Relaxed structures from a DFT study of an O vacancy near the interface of SiO2 on Si3N4

They can include metastable forms and reference structures, such as a clean host or a free molecule. Learned potentials proposed many of the starting structures, and made any amorphous part.

A periodic cell (H22N162O149Si194, charge -1, net moment 1 μB), relaxed in HSE06:
527
Lattice="11.3 11.3 0 -11.3 11.3 0 0.0291 0.0511 25.4063" pbc="T T T"
O 6.304 10.144 0.134
O -4.995 10.15 0.14
Si -4.434 8.63 0.25
Si 6.867 8.625 0.245
Si -8.084 9.72 0.302
Si 3.216 9.732 0.301
O -0.81 10.595 0.333
O 10.498 10.589 0.328
O -2.291 5.91 0.355
N 1.797 6.481 0.35
N -0.581 7.875 0.432
O -2.298 17.208 0.367
N 1.788 17.773 0.357
N -0.586 19.171 0.451
Si -1.661 2.262 0.695
Si -1.671 13.556 0.709
O 4.999 5.924 0.795
N -7.108 8.368 0.822
N 4.196 8.372 0.809
O 4.999 17.222 0.794
O -0.212 2.958 0.946
N 1.678 9.272 0.872
O -0.219 14.251 0.947
N 1.676 20.568 0.876
Si 1.158 2.033 1.058
N -7.522 11.142 1.078
N 3.782 11.148 1.077
Si 1.152 13.33 1.075
Si -5.17 16.1 1.093
Si 6.133 16.101 1.083
N -2.994 3.105 1.29
Si 3.482 3.841 1.331
Si -5.791 10.918 1.282
Si 5.511 10.914 1.278
N -3.001 14.402 1.309
Si 3.482 15.137 1.332
Si -1.289 6.623 1.408
Si -1.294 17.914 1.42
N -5.032 12.345 1.625
N 6.276 12.34 1.611
O -8.739 13.849 1.674
O 2.557 13.85 1.687
N -6.21 14.819 1.731
N 5.094 14.817 1.72
N -4.673 7.969 1.832
N 6.629 7.966 1.83
N -2.039 12.176 1.843
N 9.271 12.182 1.824
Si -0.681 11.134 1.893
Si 10.626 11.137 1.885
N -0.092 5.518 2.001
Si 1.528 6.144 1.972
N -0.099 16.808 2.012
Si 1.521 17.436 1.979
Si -3.526 12.904 2.092
Si 7.78 12.905 2.071
N 0.686 0.888 2.209
N 0.672 12.189 2.224
N 2.716 4.97 2.34
N 2.716 16.269 2.337
N -4.183 5.288 2.427
Si -6.265 8.425 2.381
Si 5.035 8.421 2.375
N -4.188 16.585 2.437
Si 1.307 9.199 2.571
Si 1.306 20.498 2.576
Si -5.782 13.462 2.73
Si 5.524 13.459 2.715
Si -3.258 3.9 2.803
N -6.094 10.066 2.797
N 5.205 10.062 2.793
Si -3.265 15.197 2.822
N -2.147 7.116 2.892
H -1.026 9.056 2.946
N -0.315 9.772 2.851
Si -7.544 11.027 2.879
Si 3.755 11.027 2.873
N -2.151 18.405 2.904
N -0.313 21.081 2.854
Si -3.901 6.928 2.954
Si -3.905 18.225 2.958
H -1.025 20.365 2.951
N 1.483 7.55 3.078
N 1.47 18.849 3.081
N -4.228 13.85 3.426
N 7.08 13.851 3.404
Si -0.314 4.626 3.455
H 3.625 6.896 3.47
N -8.912 10.187 3.508
N 2.382 10.195 3.496
Si -0.32 15.915 3.467
H 3.62 18.204 3.48
N -6.994 12.57 3.631
N 4.309 12.571 3.613
N 0.88 3.427 3.738
N -1.802 3.855 3.734
N -6.895 7.499 3.693
N 4.412 7.486 3.687
N 0.878 14.724 3.74
Si 0.718 1.695 3.826
Si 0.706 12.994 3.84
N -1.808 15.142 3.751
Si 2.38 15.541 3.846
Si 2.384 4.242 3.852
H -1.558 1.883 4.112
H -1.57 13.176 4.128
N -0.825 1.273 4.436
Si -1.639 6.729 4.53
N -0.832 12.583 4.469
Si -1.645 18.002 4.537
N -0.134 6.004 4.637
N -4.473 7.387 4.573
N 6.83 7.373 4.58
N -0.136 17.291 4.647
N 2.42 5.668 4.733
Si 1.351 6.922 4.727
N 2.419 16.97 4.723
Si 1.344 18.218 4.729
N -9.333 12.44 4.9
N 1.969 12.443 4.891
N 3.432 3.523 4.994
N 3.437 14.829 4.981
N -2.858 5.566 5.103
Si -9.395 10.715 5.1
Si 1.897 10.718 5.093
Si -7.771 13.161 5.111
Si 3.531 13.165 5.088
N -2.864 16.841 5.116
Si -6.053 7.212 5.16
Si 5.247 7.2 5.161
H 7.455 13.752 5.177
H -3.887 13.748 5.253
Si -2.258 4.034 5.454
Si -2.266 15.309 5.476
N 0.333 10.415 5.671
N 0.34 21.704 5.667
N -2.033 7.792 5.836
Si -1.005 11.617 5.814
Si 10.296 11.596 5.768
N -2.031 19.061 5.844
Si -3.508 6.861 5.914
N 8.101 14.002 5.934
Si -3.513 18.137 5.923
Si 3.312 4.986 5.965
N 4.875 5.655 6.021
N -3.226 14 5.992
Si 3.316 16.292 5.951
N 4.874 16.97 6.005
N 1.861 7.695 6.211
N -8.219 10.141 6.24
N 3.094 10.129 6.197
H 5.593 10.689 6.228
N 1.864 18.996 6.211
N -2.372 10.691 6.3
N 8.942 10.659 6.253
H -0.464 5.037 6.386
H -5.739 10.67 6.441
H -0.45 16.291 6.392
N 5.073 8.274 6.543
N -6.229 8.277 6.554
N 4.214 12.824 6.636
N -1.128 4.325 6.661
N -7.117 12.832 6.688
N -1.124 15.589 6.669
Si -7.938 8.519 6.8
Si 3.364 8.522 6.792
Si -1.993 9.089 6.901
Si 4.35 11.109 6.872
Si -1.997 20.368 6.885
Si -7.014 11.13 6.982
N -0.565 0.842 7.306
N 2.281 5.16 7.371
N -4.289 6.561 7.385
Si 0.377 10.631 7.383
N -0.545 12.137 7.35
N 2.29 16.466 7.356
Si -5.497 16.557 7.435
Si 5.809 16.572 7.412
N -4.296 17.846 7.393
Si 0.358 21.93 7.376
Si 7.488 13.779 7.517
Si -3.802 13.773 7.597
N 6.092 14.848 7.592
Si 1.835 6.787 7.74
N 7.702 9.151 7.72
Si 8.002 10.883 7.721
N -5.219 14.83 7.668
Si 1.838 18.082 7.738
Si 6.331 8.129 7.842
N -3.592 9.159 7.752
Si -3.292 10.895 7.792
N 6.826 12.151 7.845
Si -4.963 8.139 7.854
N -0.527 9.272 7.939
N -4.493 12.16 7.947
N -0.538 20.575 7.941
Si 4.708 13.846 8.031
N -9.67 11.501 8.142
N 1.668 11.49 8.116
Si -6.614 13.843 8.1
Si -1.044 3.794 8.247
N 0.622 14.432 8.247
N 0.587 3.151 8.268
N 3.186 7.666 8.306
Si -1.017 15.052 8.254
N 3.173 18.982 8.323
Si 0.53 1.488 8.406
N -2.366 2.708 8.489
Si 0.569 12.766 8.459
N -2.34 13.976 8.547
Si 1.956 4.06 8.634
N 4.299 10.782 8.577
Si 1.983 15.345 8.611
N -7.089 10.845 8.707
N 4.91 5.523 8.847
N 3.318 14.401 8.843
N 4.929 16.84 8.833
N 0.588 6.947 8.934
N -8.035 14.381 8.883
N 0.583 18.242 8.924
N -2.4 11.154 9.231
N 8.877 11.156 9.175
Si 5.689 11.651 9.159
Si 0.272 8.613 9.291
Si -5.634 11.666 9.252
Si 0.237 19.89 9.291
Si 4.307 6.998 9.432
N 5.629 8.124 9.448
Si 2.679 10.928 9.365
Si -8.713 10.964 9.437
Si 4.309 18.303 9.434
N -5.683 8.147 9.458
N -1.076 4.852 9.593
Si 9.402 12.753 9.57
N 5.173 13.161 9.616
N -1.067 16.145 9.577
H -6.025 16.263 9.607
H 5.273 16.258 9.585
Si -1.823 12.737 9.662
N -6.214 13.153 9.722
N 1.745 9.509 9.802
N 1.684 20.841 9.861
N -0.22 1.261 9.961
N -0.141 12.578 10.024
H -1.944 4.873 10.107
N 1.728 16.137 10.128
N 1.698 4.826 10.165
Si 0.243 5.751 10.199
H -1.86 16.013 10.186
Si 0.256 17.025 10.185
N -4.835 10.642 10.312
N 6.464 10.644 10.261
Si -7.748 13.593 10.421
Si 3.644 13.552 10.353
N 2.643 12.186 10.556
Si -3.246 11.178 10.71
Si 8.036 11.176 10.659
N -8.907 12.288 10.67
Si -5.451 9.135 10.844
Si 5.858 9.139 10.812
N -0.361 8.735 10.885
N -0.405 19.966 10.879
N 3.86 6.477 11.022
H -2.47 7.112 10.972
N -2.827 12.853 11.04
N 8.428 12.874 10.956
N 3.873 17.776 11.022
H -2.512 18.323 11.037
Si 2.937 16.291 11.319
Si 0.629 0.846 11.365
Si 2.908 5.026 11.358
Si 1.222 9.271 11.421
Si 0.817 12.364 11.484
Si 1.162 20.494 11.457
Si -1.314 7.595 11.742
N 3.678 14.746 11.662
N -7.654 14.775 11.717
N -0.132 6.294 11.824
N -0.135 17.535 11.82
Si -1.334 18.819 11.76
O -4.303 8.71 11.94
O 7.027 8.748 11.902
N -6.86 9.164 11.904
N 4.464 9.16 11.858
N 1.141 10.725 12.225
N 8.641 10.767 12.236
Si -7.549 7.619 12.304
Si 3.767 7.641 12.286
N -10.377 10.661 12.265
N -2.649 10.717 12.266
N 2.06 8.047 12.378
N 2.025 19.291 12.384
Si 9.034 12.474 12.481
N -0.549 1.574 12.588
Si -2.231 12.413 12.579
N -0.583 12.762 12.728
O 2.233 16.689 12.748
O 2.209 5.447 12.78
Si 1.152 6.677 12.917
O -5.712 16.036 12.944
Si 1.149 17.884 12.914
Si -3.917 9.912 13.01
Si 7.349 9.956 12.978
N -5.258 11.046 13.046
N 5.99 11.072 13.01
O 5.514 16 12.984
N -1.731 8.165 13.304
Si -6.728 10.224 13.314
Si 4.461 10.258 13.274
Si -6.79 14.833 13.255
Si 4.416 14.798 13.261
N -1.693 19.459 13.31
H -1.177 8.985 13.531
O -8.069 11.115 13.514
H -1.144 20.292 13.488
Si 2.106 10.746 13.62
O 7.965 12.962 13.632
O -5.928 13.531 13.606
O 5.302 13.518 13.64
N 4.658 7.073 13.736
O -3.307 12.907 13.733
N -6.672 7.042 13.753
Si -9.626 10.733 13.788
Si -5.339 5.932 13.929
O -3.88 6.708 13.903
Si 6.441 12.444 13.934
Si -5.303 17.274 13.905
O -3.851 18.053 13.874
Si -4.837 12.424 13.977
Si 0.085 1.867 14.123
Si 0.265 12.996 14.147
O 1.149 3.073 14.192
O 1.672 12.155 14.265
O 0.815 7.021 14.478
Si -2.927 7.918 14.502
O 0.829 14.482 14.476
O 0.827 18.16 14.493
Si -2.914 19.26 14.493
O 3.569 3.745 14.604
N 7.512 9.443 14.616
O -10.4 11.856 14.616
O 3.416 14.954 14.58
N -3.793 9.403 14.654
O 1.62 9.593 14.68
O 1.492 20.706 14.656
N -6.505 9.531 14.902
N 4.789 9.585 14.891
O -1.085 2.138 15.183
Si -6.817 7.902 15.242
Si 4.494 7.945 15.221
O -0.738 12.536 15.34
O 6.14 16.444 15.347
O -5.113 16.489 15.322
Si 2.218 3.297 15.402
Si 1.545 8.159 15.407
Si 1.505 19.303 15.439
O -4.973 11.804 15.488
O 6.375 11.834 15.452
Si 2.086 14.646 15.495
Si -5.064 10.165 15.633
Si 6.243 10.2 15.605
O 3.026 7.649 15.8
O 3.017 18.91 15.832
O -2.209 7.759 15.941
O -2.236 19.106 15.953
O -8.895 13.187 16.235
O -5.704 7.388 16.336
O 5.604 7.428 16.317
O 1.513 4.378 16.436
O 2.22 13.302 16.456
O 1.574 15.847 16.509
Si -4.991 5.967 16.721
Si -4.993 17.305 16.705
Si -1.074 1.997 16.784
O -0.795 5.826 16.827
O 0.822 8.367 16.832
Si -1.012 13.127 16.8
O -0.794 14.708 16.882
O -0.804 17.202 16.888
O 0.793 19.563 16.859
Si -2.018 6.8 17.219
O -5.185 9.942 17.25
O 6.143 9.98 17.227
O -2.541 12.835 17.172
O 8.747 12.855 17.179
Si -2.042 18.157 17.243
O 0.077 0.986 17.268
O -3.487 6.097 17.314
Si 0.131 15.954 17.284
O -3.509 17.449 17.346
Si 0.2 4.681 17.378
Si -9.618 12.212 17.36
O -0.743 3.39 17.489
O -9.339 10.592 17.461
O 1.905 10.681 17.588
Si 1.642 12.306 17.628
O -5.85 16.45 17.734
O 0.051 12.456 17.809
O 5.489 16.43 17.791
Si 1.187 9.308 18.107
Si 1.218 20.566 18.07
O -6.634 14.113 18.373
O 4.746 14.082 18.435
Si -3.343 13.092 18.534
O -1.674 7.512 18.65
Si -5.483 10.771 18.613
Si 5.866 10.761 18.621
Si 7.994 13.089 18.575
O -4.045 14.554 18.556
O 7.315 14.559 18.649
O -0.251 9.697 18.746
O -4.471 11.993 18.693
O 6.866 11.993 18.725
O -9.044 12.882 18.723
Si -5.51 15.229 18.715
O -1.691 18.875 18.666
O -0.189 21.017 18.741
O -6.93 11.478 18.758
O 4.424 11.46 18.829
Si 5.841 15.221 18.784
O 0.583 5.08 18.882
O 2.352 12.892 18.948
O 0.346 16.016 18.876
Si -7.482 12.957 19.125
O 2.112 19.709 19.144
O 2.065 8.421 19.179
Si 3.926 12.945 19.241
Si -1.358 8.838 19.548
Si -1.312 20.182 19.555
O -2.299 12.841 19.732
O 9.073 12.786 19.729
O -2.773 9.571 19.779
O 8.595 9.644 19.811
O -5.294 9.85 19.941
O 6.071 9.816 19.929
O 3.828 6.587 20.197
O -5.561 15.945 20.158
O 5.758 15.941 20.221
O 3.819 17.848 20.194
Si 0.688 16.158 20.436
Si 2.463 18.731 20.408
Si 0.731 4.975 20.481
Si 2.489 7.487 20.456
O 1.834 3.82 20.721
O -7.386 13.42 20.668
O 1.873 15.097 20.729
O 1.244 17.678 20.69
O 4.054 13.451 20.771
O 1.303 6.448 20.895
Si -3.958 9.849 20.861
Si 7.385 9.855 20.878
Si 4.835 5.634 21.062
O -0.733 8.733 21.056
Si 4.828 16.932 21.093
O -0.679 20.058 21.057
Si -2.357 12.29 21.248
O -0.651 4.552 21.276
Si 8.972 12.292 21.265
O -0.649 15.798 21.326
Si 3.131 3.258 21.502
O -3.661 11.329 21.498
O 7.66 11.339 21.525
Si 3.162 14.557 21.543
O -1.09 11.349 21.593
O 10.239 11.368 21.647
O 2.857 8.462 21.709
O 2.781 19.674 21.7
O 3.992 4.56 21.942
O -2.337 2.415 22.041
O -5.536 6.576 21.981
O 5.79 6.552 21.963
O -4.048 8.726 22.023
O 7.286 8.712 22.022
O 3.984 15.88 21.996
Si -0.488 9.951 22.131
O -2.349 13.681 22.079
Si -0.46 21.259 22.155
O -10.181 10.256 22.389
O 1.092 10.254 22.358
Si -1.258 3.564 22.452
Si -1.266 14.822 22.494
O -8.635 13.781 22.814
O 2.659 13.767 22.832
Si -4.503 7.416 22.882
Si 6.812 7.4 22.874
O -0.012 2.701 22.99
Si 2.168 9.206 22.957
O -0.021 13.961 23.035
Si 2.164 20.462 22.96
O -3.228 6.488 23.272
O -3.22 17.767 23.277
O -1.18 9.468 23.503
O -1.172 20.753 23.508
Si 1.407 2.955 23.678
O -1.971 4.346 23.68
Si 1.404 14.239 23.7
O -1.978 15.616 23.715
O 1.452 4.632 23.751
O 1.266 8.144 23.791
O 1.444 15.918 23.764
O 1.243 19.424 23.801
O 3.677 6.548 24.012
O 3.665 17.852 24.024
O -8.086 9.774 24.05
O 3.203 9.827 24.054
Si -2.972 5.372 24.432
N -5.194 7.79 24.403
N 6.114 7.782 24.393
Si -2.974 16.658 24.446
Si 2.539 5.512 24.588
Si 2.532 16.805 24.594
H -1.749 1.835 24.726
H -1.772 13.12 24.746
O 1.499 1.899 24.903
O 1.51 13.186 24.926
O -4.377 4.768 25.019
O -4.382 16.061 25.029
Si -6.598 7.167 25.145
Si 4.708 7.166 25.139
Si -1.345 9.275 25.094
Si -1.343 20.568 25.099
O 3.351 4.243 25.189
O 3.351 15.539 25.19
Si 1.073 7.996 25.384
O -2.861 8.885 25.36
O 8.439 8.886 25.358
Si 1.065 19.287 25.396
